Relaxed crystal structures

Nb2InSn (P-6m2), relaxed in r2SCAN:
{"group": "P-6m2", "cell": {"a": 3.118, "c": 9.507}, "sites": [["Nb", "2g", 0, 0, 0.253], ["In", "1c", "1/3", "2/3", 0], ["Sn", "1f", "2/3", "1/3", 0.5]]}

Nb2InSn (P-6m2), relaxed in r2SCAN:
{"group": "P-6m2", "cell": {"a": 5.743, "c": 9.927}, "sites": [["Nb", "6n", 0.5003, 0.4997, 0.2523], ["Sn", "2g", 0, 0, 0.2498], ["In", "1c", "1/3", "2/3", 0], ["In", "1e", "2/3", "1/3", 0], ["In", "1d", "1/3", "2/3", 0.5], ["Sn", "1f", "2/3", "1/3", 0.5]]}

Nb2InSn (Imm2), relaxed in r2SCAN:
{"group": "Imm2", "cell": {"a": 9.455, "b": 27.648, "c": 5.65}, "sites": [["Nb", "2a", 0, 0, 0.25], ["Nb", "2a", 0, 0, 0.7616], ["In", "2b", 0, 0.5, 0.2435], ["Sn", "2b", 0, 0.5, 0.7535], ["Nb", "8e", 0.2714, 0.0509, 0.0066], ["Sn", "8e", 0.1993, 0.0632, 0.5061], ["Sn", "4d", 0, 0.0983, 0.0035], ["Nb", "4d", 0, 0.5947, -0.01], ["Sn", "4d", 0, 0.6249, 0.4918], ["Nb", "8e", 0.2504, 0.1535, 0.2409], ["Nb", "8e", 0.2477, 0.1545, 0.76], ["Nb", "4d", 0, 0.2002, -0.0023], ["In", "4d", 0, 0.1632, 0.4975], ["In", "4d", 0, 0.6974, -0.0006], ["In", "8e", 0.311, 0.2483, 0.0024]]}

Nb2InSn (Pm), relaxed in r2SCAN:
{"group": "Pm", "cell": {"a": 5.283, "b": 5.283, "c": 55.524, "beta": 91.21}, "sites": [["Sn", "1a", 0, 0, 0], ["Nb", "1b", 0.2507, 0.5, -0.0005], ["Nb", "1b", 0.7459, 0.5, -0.001], ["Nb", "1a", 0.5044, 0, 0.021], ["Sn", "1b", 0.5129, 0.5, 0.0466], ["Nb", "2c", 0.0125, 0.248, 0.0465], ["Nb", "1a", 0.514, 0, 0.0698], ["Sn", "1a", 0.0196, 0, 0.0944], ["Nb", "1b", 0.2714, 0.5, 0.0941], ["Nb", "1b", 0.7672, 0.5, 0.0947], ["Nb", "1a", 0.5248, 0, 0.1182], ["Sn", "1b", 0.5284, 0.5, 0.1423], ["Nb", "2c", 0.0284, 0.2477, 0.1423], ["Nb", "1a", 0.5293, 0, 0.1664], ["Sn", "1a", 0.035, 0, 0.1904], ["Nb", "1b", 0.2892, 0.5, 0.1899], ["Nb", "1b", 0.78, 0.5, 0.1909], ["Nb", "1a", 0.5406, 0, 0.2144], ["Sn", "1b", 0.5412, 0.5, 0.2385], ["Nb", "2c", 0.0412, 0.2458, 0.2386], ["Nb", "1a", 0.5422, 0, 0.2627], ["Sn", "1a", 0.0481, 0, 0.2867], ["Nb", "1b", 0.303, 0.5, 0.2862], ["Nb", "1b", 0.7926, 0.5, 0.2871], ["Nb", "1a", 0.5547, 0, 0.3108], ["Sn", "1b", 0.5526, 0.5, 0.3348], ["Nb", "2c", 0.0528, 0.2453, 0.3349], ["Nb", "1a", 0.556, 0, 0.3589], ["Sn", "1a", 0.0626, 0, 0.3829], ["Nb", "1b", 0.316, 0.5, 0.3829], ["Nb", "1b", 0.8092, 0.5, 0.383], ["Nb", "1a", 0.5706, 0, 0.4072], ["Sn", "1b", 0.5676, 0.5, 0.431], ["Nb", "2c", 0.0682, 0.2466, 0.4309], ["Nb", "1a", 0.5735, 0, 0.4553], ["Sn", "1a", 0.0813, 0, 0.4786], ["Nb", "1b", 0.3372, 0.5, 0.4802], ["Nb", "1b", 0.8307, 0.5, 0.4783], ["Nb", "1a", 0.5893, 0, 0.5048], ["Sn", "1b", 0.6162, 0.5, 0.5264], ["Nb", "2c", 0.1041, 0.2457, 0.5262], ["Nb", "1a", 0.5391, 0, 0.5537], ["Sn", "1a", 1.0187, 0, 0.5753], ["Sn", "1b", 0.3197, 0.5, 0.5703], ["In", "1a", 0.4667, 0, 0.611], ["In", "1b", 0.8079, 0.5, 0.6012], ["In", "1a", 0.9807, 0, 0.6436], ["In", "1b", 0.3729, 0.5, 0.6431], ["In", "1a", 0.4906, 0, 0.68], ["Sn", "1b", 0.8582, 0.5, 0.6775], ["In", "1a", 1.0008, 0, 0.7129], ["In", "1b", 0.3791, 0.5, 0.7145], ["In", "1a", 0.5226, 0, 0.7486], ["In", "1b", 0.897, 0.5, 0.7492], ["Sn", "1a", 0.0401, 0, 0.7846], ["In", "1b", 0.3995, 0.5, 0.7833], ["In", "1a", 0.5339, 0, 0.8191], ["In", "1b", -0.0996, 0.5, 0.8185], ["In", "1a", 0.0393, 0, 0.8541], ["In", "1b", 0.4064, 0.5, 0.8532], ["Sn", "1a", 0.5241, 0, 0.8914], ["In", "1b", -0.0979, 0.5, 0.8862], ["In", "1a", 0.0465, 0, 0.9231], ["In", "1b", 0.4856, 0.5, 0.9283], ["In", "1a", 0.494, 0, 0.9676], ["Sn", "1b", -0.0095, 0.5, 0.9518]]}

Nb2InSn (P2/m), relaxed in r2SCAN:
{"group": "P2/m", "cell": {"a": 5.25, "b": 5.369, "c": 61.232, "beta": 93.1}, "sites": [["Sn", "1e", 0.5, 0.5, 0], ["Nb", "2i", 0, 0.2479, 0], ["Nb", "2m", 0.5134, 0, 0.021], ["Sn", "2m", 0.0272, 0, 0.0433], ["Nb", "2n", 0.2719, 0.5, 0.0433], ["Nb", "2n", 0.7823, 0.5, 0.0433], ["Nb", "2m", 0.5412, 0, 0.0656], ["Sn", "2n", 0.5541, 0.5, 0.0866], ["Nb", "4o", 0.054, 0.2481, 0.0865], ["Nb", "2m", 0.5669, 0, 0.1076], ["Sn", "2m", 0.0806, 0, 0.1297], ["Nb", "2n", 0.3254, 0.5, 0.1299], ["Nb", "2n", 0.8354, 0.5, 0.13], ["Nb", "2m", 0.5955, 0, 0.1521], ["Sn", "2n", 0.6028, 0.5, 0.1732], ["Nb", "4o", 0.1032, 0.2485, 0.1729], ["Nb", "2m", 0.6187, 0, 0.1945], ["Sn", "2m", 0.1347, 0, 0.216], ["Nb", "2n", 0.3863, 0.5, 0.2175], ["Nb", "2n", 0.8871, 0.5, 0.2158], ["Nb", "2m", 0.652, 0, 0.24], ["Sn", "2n", 0.685, 0.5, 0.2592], ["Nb", "4o", 0.1724, 0.246, 0.259], ["Nb", "2m", 0.6229, 0, 0.2836], ["Sn", "2m", 1.1121, 0, 0.3037], ["Sn", "2n", 0.3937, 0.5, 0.2987], ["In", "2m", 0.5584, 0, 0.3378], ["In", "2n", 0.8808, 0.5, 0.3245], ["In", "2m", 1.0526, 0, 0.3687], ["In", "2n", 0.3473, 0.5, 0.3589], ["In", "2m", 0.5563, 0, 0.4034], ["In", "2n", 0.8398, 0.5, 0.3888], ["In", "2m", 1.0453, 0, 0.4357], ["Sn", "2n", 0.3068, 0.5, 0.4204], ["In", "2m", 0.5237, 0, 0.4682], ["In", "2n", 0.7814, 0.5, 0.4512], ["In", "2n", 0.2575, 0.5, 0.4833], ["Sn", "1c", 0, 0, 0.5]]}

Nb2InSn (Pm), relaxed in r2SCAN:
{"group": "Pm", "cell": {"a": 7.553, "b": 5.542, "c": 10.728, "beta": 110.91}, "sites": [["Nb", "2c", 0, 0.2504, 0], ["Nb", "2c", 0.339, 0.2488, 0.6622], ["Nb", "2c", 0.6678, 0.2505, 0.3282], ["Nb", "1a", 0.9319, 0, 0.5844], ["Nb", "1a", 0.0739, 0, 0.4008], ["Nb", "1b", 0.3371, 0.5, 0.4043], ["Nb", "1b", 0.6646, 0.5, 0.5868], ["Sn", "1a", 0.503, 0, 0.4952], ["Sn", "1b", 0.0032, 0.5, 0.5022], ["Sn", "1a", 0.2968, 0, 0.2104], ["Sn", "1a", 0.7137, 0, 0.7803], ["Sn", "1b", 0.926, 0.5, 0.216], ["In", "1b", 0.0847, 0.5, 0.7872], ["In", "1a", 0.2561, 0, 0.8807], ["In", "1a", 0.7314, 0, 0.1037], ["In", "1b", 0.3739, 0.5, 0.1069], ["In", "1b", 0.629, 0.5, 0.8852]]}

Nb4In5Sn3 (Amm2), relaxed in r2SCAN:
{"group": "Amm2", "cell": {"a": 5.899, "b": 10.005, "c": 9.917}, "sites": [["Nb", "8f", 0.2501, 0.2473, 0], ["In", "2a", 0, 0, 0.0421], ["In", "2a", 0, 0, 0.4704], ["In", "2b", 0.5, 0, 0.5327], ["In", "4e", 0.5, 0.2107, 0.2501], ["Sn", "2b", 0.5, 0, 0.9682], ["Sn", "4d", 0, 0.2214, 0.7501]]}

Nb2InSn (Pmm2), relaxed in r2SCAN:
{"group": "Pmm2", "cell": {"a": 5.724, "b": 9.414, "c": 16.746}, "sites": [["Nb", "2e", 0.2302, 0, 0], ["Nb", "2f", 0.2705, 0.5, 0.5004], ["In", "2f", 0.2479, 0.5, -0.0021], ["In", "2e", 0.2516, 0, 0.4971], ["Nb", "2g", 0, 0.2627, 0.0913], ["Nb", "2g", 0, 0.2642, 0.9167], ["Nb", "2h", 0.5, 0.236, 0.5908], ["Nb", "2h", 0.5, 0.236, 0.4169], ["In", "2h", 0.5, 0.1743, 0.1089], ["Sn", "2h", 0.5, 0.2015, 0.9038], ["In", "2g", 0, 0.3253, 0.6091], ["Sn", "2g", 0, 0.301, 0.4022], ["Sn", "1a", 0, 0, 0.1692], ["Sn", "1a", 0, 0, 0.8311], ["Sn", "1d", 0.5, 0.5, 0.6698], ["Sn", "1d", 0.5, 0.5, 0.3301], ["In", "1d", 0.5, 0.5, 0.1498], ["Nb", "1d", 0.5, 0.5, 0.8444], ["In", "1a", 0, 0, 0.6484], ["Nb", "1a", 0, 0, 0.344], ["In", "1b", 0, 0.5, 0.2175], ["Sn", "1b", 0, 0.5, 0.7986], ["Sn", "1c", 0.5, 0, 0.7151], ["Sn", "1c", 0.5, 0, 0.2993], ["Nb", "4i", 0.2453, 0.2477, 0.2525], ["Nb", "4i", 0.2535, 0.25, 0.7529]]}

Nb2InSn (Pm), relaxed in r2SCAN:
{"group": "Pm", "cell": {"a": 7.556, "b": 5.285, "c": 38.966, "beta": 86.3}, "sites": [["Sn", "1a", 0.5, 0, 0], ["Sn", "1b", -0.0143, 0.5, 0.0018], ["Nb", "1a", 0.147, 0, 0.9763], ["Nb", "1b", 0.3552, 0.5, 0.975], ["Nb", "1a", 0.865, 0, 0.0226], ["Nb", "1b", 0.599, 0.5, 0.0234], ["Nb", "2c", 0.2261, 0.2477, 0.047], ["Sn", "1a", -0.0423, 0, 0.0952], ["Sn", "1b", 0.4559, 0.5, 0.0958], ["Nb", "1a", 0.5934, 0, 0.0709], ["Nb", "1b", 0.8346, 0.5, 0.0711], ["Nb", "1a", 0.3221, 0, 0.1193], ["Nb", "1b", 0.0755, 0.5, 0.1194], ["Nb", "2c", 0.691, 0.2493, 0.1436], ["Sn", "1a", 0.4235, 0, 0.1916], ["Sn", "1b", -0.0754, 0.5, 0.1916], ["Nb", "1a", 0.0604, 0, 0.1675], ["Nb", "1b", 0.3034, 0.5, 0.1676], ["Nb", "1a", 0.7878, 0, 0.2152], ["Nb", "1b", 0.5448, 0.5, 0.2154], ["Nb", "2c", 0.1573, 0.2491, 0.2398], ["Sn", "1a", -0.1101, 0, 0.2876], ["Sn", "1b", 0.3914, 0.5, 0.2877], ["Nb", "1a", 0.5257, 0, 0.264], ["Nb", "1b", 0.7712, 0.5, 0.2638], ["Nb", "1a", 0.2541, 0, 0.3108], ["Nb", "1b", 0.011, 0.5, 0.3109], ["Nb", "2c", 0.6244, 0.2494, 0.3358], ["Sn", "1a", 0.3581, 0, 0.3834], ["Sn", "1b", -0.1414, 0.5, 0.3835], ["Nb", "1a", -0.0062, 0, 0.3605], ["Nb", "1b", 0.2381, 0.5, 0.3604], ["Nb", "1a", 0.7211, 0, 0.406], ["Nb", "1b", 0.4798, 0.5, 0.4061], ["Nb", "2c", 0.093, 0.2501, 0.4309], ["Sn", "1a", -0.1659, 0, 0.4762], ["Sn", "1b", 0.3207, 0.5, 0.4764], ["Nb", "1a", 0.4567, 0, 0.4569], ["Nb", "1b", 0.7112, 0.5, 0.4568], ["Nb", "1a", 0.197, 0, 0.5067], ["Nb", "1b", -0.0639, 0.5, 0.508], ["Nb", "2c", 0.5628, 0.2512, 0.5235], ["Sn", "1a", -0.1226, 0, 0.552], ["Sn", "1b", 0.2251, 0.5, 0.5519], ["In", "1a", 0.3829, 0, 0.5855], ["In", "1b", 0.6866, 0.5, 0.5864], ["In", "1a", 0.0074, 0, 0.6212], ["In", "1a", 0.5769, 0, 0.6526], ["In", "1b", 0.2751, 0.5, 0.6296], ["In", "1b", -0.1457, 0.5, 0.6526], ["In", "1a", -0.055, 0, 0.702], ["Sn", "1a", 0.3713, 0, 0.7228], ["In", "1b", 0.1824, 0.5, 0.7069], ["In", "1b", 0.6228, 0.5, 0.719], ["In", "1a", 0.1592, 0, 0.7924], ["In", "1a", 0.7049, 0, 0.7716], ["Sn", "1b", -0.0738, 0.5, 0.7756], ["In", "1b", 0.4213, 0.5, 0.7923], ["In", "1a", -0.1082, 0, 0.8591], ["In", "1a", 0.4639, 0, 0.8442], ["In", "1b", 0.1242, 0.5, 0.8485], ["In", "1b", 0.6962, 0.5, 0.8467], ["Sn", "1a", 0.8435, 0, 0.9388], ["In", "1a", 0.4216, 0, 0.9201], ["In", "1b", 0.6615, 0.5, 0.9254], ["Sn", "1b", 0.0904, 0.5, 0.9249]]}

Nb2InSn (Cm), relaxed in r2SCAN:
{"group": "Cm", "cell": {"a": 81.498, "b": 5.35, "c": 7.496, "beta": 91.46}, "sites": [["Nb", "4b", 0, 0.2503, 0], ["Nb", "4b", 0.0457, 0.2503, 0.5127], ["Nb", "4b", 0.9543, 0.2504, 0.4872], ["Nb", "4b", 0.0911, 0.2501, 0.0251], ["Nb", "4b", 0.9089, 0.2501, -0.0253], ["Nb", "4b", 0.1352, 0.2486, 0.5364], ["Nb", "4b", 0.8648, 0.2483, 0.4636], ["Nb", "2a", 0.0117, 0, 0.3769], ["Nb", "2a", 0.9882, 0, 0.623], ["Nb", "2a", 0.5117, 0, 0.6297], ["Nb", "2a", 0.4882, 0, 0.3702], ["Nb", "2a", 0.0339, 0, 0.1356], ["Nb", "2a", 0.9661, 0, 0.8643], ["Nb", "2a", 0.5339, 0, 0.8836], ["Nb", "2a", 0.4661, 0, 0.1164], ["Nb", "2a", 0.0576, 0, 0.8921], ["Nb", "2a", 0.9423, 0, 0.1078], ["Nb", "2a", 0.5576, 0, 0.1406], ["Nb", "2a", 0.4424, 0, 0.8593], ["Nb", "2a", 0.0793, 0, 0.6454], ["Nb", "2a", 0.9207, 0, 0.3545], ["Nb", "2a", 0.5793, 0, 0.3995], ["Nb", "2a", 0.4207, 0, 0.6004], ["Nb", "2a", 0.1037, 0, 0.4009], ["Nb", "2a", 0.8963, 0, 0.5992], ["Nb", "2a", 0.6037, 0, 0.6577], ["Nb", "2a", 0.3963, 0, 0.3422], ["Nb", "2a", 0.1277, 0, 0.1681], ["Nb", "2a", 0.8722, 0, 0.8313], ["Nb", "2a", 0.6277, 0, 0.9044], ["Nb", "2a", 0.3722, 0, 0.0956], ["Sn", "2a", 0.0229, 0, 0.7565], ["Sn", "2a", 0.9771, 0, 0.2435], ["Sn", "2a", 0.5229, 0, 0.2564], ["Sn", "2a", 0.4771, 0, 0.7436], ["Sn", "2a", 0.0686, 0, 0.2696], ["Sn", "2a", 0.9315, 0, 0.7303], ["Sn", "2a", 0.5685, 0, 0.7688], ["Sn", "2a", 0.4315, 0, 0.2312], ["Sn", "2a", 0.1129, 0, 0.7894], ["Sn", "2a", 0.887, 0, 0.21], ["Sn", "2a", 0.6127, 0, 0.274], ["Sn", "2a", 0.3873, 0, 0.7264], ["Sn", "2a", 0.1493, 0, 0.8687], ["Sn", "2a", 0.8507, 0, 0.131], ["Sn", "2a", 0.6488, 0, 0.2147], ["Sn", "2a", 0.3512, 0, 0.7848], ["In", "2a", 0.1658, 0, 0.3915], ["In", "2a", 0.8344, 0, 0.6078], ["In", "2a", 0.6636, 0, 0.7046], ["In", "2a", 0.3365, 0, 0.2977], ["In", "2a", 0.1846, 0, 0.9976], ["In", "2a", 0.8148, 0, 0.0153], ["In", "2a", 0.1991, 0, 0.5796], ["In", "2a", 0.8008, 0, 0.4347], ["In", "2a", 0.2202, 0, 0.2003], ["In", "2a", 0.7798, 0, 0.8214], ["In", "2a", 0.2335, 0, 0.7825], ["In", "2a", 0.7665, 0, 0.2358], ["Sn", "2a", 0.2533, 0, 0.4059], ["In", "2a", 0.7471, 0, 0.6137], ["In", "2a", 0.6848, 0, 0.2112], ["In", "2a", 0.3153, 0, 0.8076], ["Sn", "2a", 0.6973, 0, 0.8215], ["Sn", "2a", 0.3025, 0, 0.1967], ["In", "2a", 0.7148, 0, 0.4293], ["In", "2a", 0.2852, 0, 0.5889], ["In", "2a", 0.7319, 0, 0.0141], ["In", "2a", 0.2678, 0, 1.0027]]}

Nb2InSn (Cm), relaxed in r2SCAN:
{"group": "Cm", "cell": {"a": 29.922, "b": 5.305, "c": 7.527, "beta": 86.12}, "sites": [["Nb", "4b", 0, 0.2502, 0], ["Nb", "4b", 0.1214, 0.2498, 0.4665], ["Nb", "4b", 0.8792, 0.2491, 0.5316], ["Nb", "2a", 0.0342, 0, 0.3673], ["Nb", "2a", 0.9662, 0, 0.6341], ["Nb", "2a", 0.5331, 0, 0.6188], ["Nb", "2a", 0.4669, 0, 0.3842], ["Nb", "2a", 0.0982, 0, 0.1023], ["Nb", "2a", 0.9028, 0, 0.8992], ["Nb", "2a", 0.6, 0, 0.841], ["Nb", "2a", 0.4006, 0, 0.1612], ["Sn", "2a", 0.0587, 0, 0.7394], ["Sn", "2a", 0.9419, 0, 0.2619], ["Sn", "2a", 0.5587, 0, 0.2299], ["Sn", "2a", 0.4402, 0, 0.773], ["Sn", "2a", 0.1571, 0, 0.7809], ["Sn", "2a", 0.8436, 0, 0.2172], ["Sn", "2a", 0.6561, 0, 0.1312], ["In", "2a", 0.3421, 0, 0.8737], ["In", "2a", 0.2053, 0, 0.2999], ["In", "2a", 0.7968, 0, 0.7157], ["In", "2a", 0.7053, 0, 0.5827], ["In", "2a", 0.2958, 0, 0.4262], ["In", "2a", 0.2456, 0, 0.9052], ["In", "2a", 0.7535, 0, 0.1053]]}

NbSn (Immm), no spin, relaxed in r2SCAN:
{"group": "Immm", "cell": {"a": 5.65, "b": 9.454, "c": 27.619}, "sites": [["Nb", "4e", 0.2461, 0, 0], ["Nb", "4i", 0, 0, 0.2024], ["Nb", "4i", 0, 0, 0.4071], ["Nb", "8l", 0, 0.2719, 0.0504], ["Nb", "16o", 0.2412, 0.2502, 0.1565], ["Sn", "4f", 0.2539, 0.5, 0], ["Sn", "4i", 0, 0, 0.0975], ["Sn", "4i", 0, 0, 0.3042], ["Sn", "4j", 0.5, 0, 0.1564], ["Sn", "4j", 0.5, 0, 0.3765], ["Sn", "8l", 0, 0.2984, 0.4374], ["Sn", "8l", 0, 0.3327, 0.2486]]}

NbSn (C2/m), no spin, relaxed in r2SCAN:
{"group": "C2/m", "cell": {"a": 81.597, "b": 5.386, "c": 7.483, "beta": 91.2}, "sites": [["Nb", "4g", 0, 0.2503, 0], ["Nb", "4i", 0.0117, 0, 0.375], ["Nb", "4i", 0.0337, 0, 0.1356], ["Nb", "4i", 0.0575, 0, 0.8885], ["Nb", "4i", 0.0791, 0, 0.6425], ["Nb", "4i", 0.1034, 0, 0.3946], ["Nb", "4i", 0.1272, 0, 0.162], ["Nb", "4i", 0.3725, 0, 0.1042], ["Nb", "4i", 0.3967, 0, 0.3447], ["Nb", "4i", 0.421, 0, 0.6049], ["Nb", "4i", 0.4426, 0, 0.861], ["Nb", "4i", 0.4663, 0, 0.1188], ["Nb", "4i", 0.4882, 0, 0.3698], ["Nb", "8j", 0.0456, 0.2503, 0.5106], ["Nb", "8j", 0.0909, 0.2496, 0.0205], ["Nb", "8j", 0.1351, 0.2478, 0.5301], ["Sn", "4i", 0.0228, 0, 0.7555], ["Sn", "4i", 0.0684, 0, 0.2662], ["Sn", "4i", 0.1127, 0, 0.782], ["Sn", "4i", 0.1491, 0, 0.8656], ["Sn", "4i", 0.1664, 0, 0.4339], ["Sn", "4i", 0.1838, 0, 0.0206], ["Sn", "4i", 0.2012, 0, 0.6153], ["Sn", "4i", 0.2189, 0, 0.204], ["Sn", "4i", 0.2356, 0, 0.7973], ["Sn", "4i", 0.2525, 0, 0.3867], ["Sn", "4i", 0.2689, 0, 0.985], ["Sn", "4i", 0.2862, 0, 0.5839], ["Sn", "4i", 0.3035, 0, 0.1803], ["Sn", "4i", 0.3171, 0, 0.7965], ["Sn", "4i", 0.3368, 0, 0.3253], ["Sn", "4i", 0.3524, 0, 0.7914], ["Sn", "4i", 0.3878, 0, 0.7293], ["Sn", "4i", 0.4317, 0, 0.2341], ["Sn", "4i", 0.4772, 0, 0.7445]]}

Nb2InSn (C2/m), relaxed in r2SCAN:
{"group": "C2/m", "cell": {"a": 10.216, "b": 14.33, "c": 14.561, "beta": 91.23}, "sites": [["Nb", "4i", 0.0188, 0, 0.1987], ["Nb", "4i", 0.2306, 0, 0.4261], ["Nb", "4i", 0.2501, 0, 0.75], ["Nb", "4i", 0.2696, 0, 0.074], ["Nb", "4i", 0.4812, 0, 0.3014], ["Nb", "8j", 0.074, 0.3284, 0.5979], ["Nb", "8j", 0.0741, 0.1717, 0.0978], ["Nb", "8j", 0.1988, 0.1086, 0.91], ["Nb", "8j", 0.1986, 0.3914, 0.4098], ["In", "2a", 0, 0, 0], ["In", "4i", 0.0523, 0, 0.5963], ["In", "4i", 0.4477, 0, 0.9038], ["In", "8j", 0.0964, 0.1757, 0.7282], ["In", "8j", 0.0962, 0.3243, 0.228], ["Sn", "2d", 0, 0.5, 0.5], ["Sn", "8j", 0.139, 0.1945, 0.4446], ["Sn", "8j", 0.1386, 0.3057, 0.9443], ["Sn", "8j", 0.25, 0.1113, 0.25]]}
